Relaxed structures from a DFT study of the aqueous cleavage of the Sc-O bond of Sc(OH)F(H2O)-OSc(OH)2(H2O) (a cluster model of Sc2O3) by acid hydrolysis with H3O⁺; 3 further explicit waters, hydrolysis

They can include metastable forms and fragments. Learned potentials proposed many of the starting structures.

The reactants' complex (1 F, 16 H, 10 O and 2 Sc atoms, charge +1, singlet), relaxed in B3LYP-D4 in a continuum of water:
29
pbc="F F F"
O 0.726 -0.225 -1.804
Sc -1.296 -0.125 -1.489
O -2.1 -1.564 -0.318
O -2.279 1.246 -2.484
O -0.914 0.998 0.256
Sc 0.161 0.384 1.893
O 1.425 -0.904 0.607
O 1.554 1.978 1.393
F -0.713 1.324 3.316
O 2.046 2.014 -1.185
O -1.108 -1.363 2.004
O 1.574 -0.391 3.415
O -1.625 -1.558 -3.198
H 1.084 -0.711 -2.56
H 2.387 2.05 1.884
H 1.78 2.048 0.411
H -3.163 1.217 -2.874
H 1.372 -1.863 0.735
H 1.247 -0.732 -0.377
H -1.453 -1.236 -4.098
H -2.376 -2.433 -0.638
H 1.548 1.203 -1.495
H -1.003 1.957 0.143
H -1.57 -1.534 1.089
H -1.802 -1.369 2.681
H 2.453 -0.732 3.184
H 1.652 0.002 4.299
H -1.23 -2.444 -3.156
H 1.625 2.763 -1.634

The products' complex (1 F, 16 H, 10 O and 2 Sc atoms, charge +1, singlet), relaxed in B3LYP-D4 in a continuum of water:
29
pbc="F F F"
O -2.45 -0.344 0.145
Sc -1.556 0.445 -1.452
O -2.681 1.09 -2.873
O 0.582 0.629 -1.77
O -1.326 2.254 -0.284
Sc 1.112 0.206 2.006
O 1.793 -0.476 0.226
O 0.038 1.869 1.842
F 1.618 -0.652 3.651
O 0.627 -2.71 -0.754
O 2.957 1.435 2.276
O -0.664 -1.014 1.871
O -1.174 -1.545 -2.291
H -3.056 -1.092 0.037
H -0.224 2.431 2.586
H -0.787 2.147 0.586
H 0.93 0.231 -2.583
H 1.119 0.221 -1.001
H 2.751 -0.48 0.077
H -0.498 -2.064 -1.753
H -3.627 1.291 -2.883
H 1.297 -3.226 -1.227
H -0.968 3.034 -0.736
H 3.154 2.128 1.625
H 3.802 0.992 2.458
H -0.552 -1.976 1.819
H -1.394 -0.767 1.194
H -1.937 -2.13 -2.421
H 1.113 -1.928 -0.372
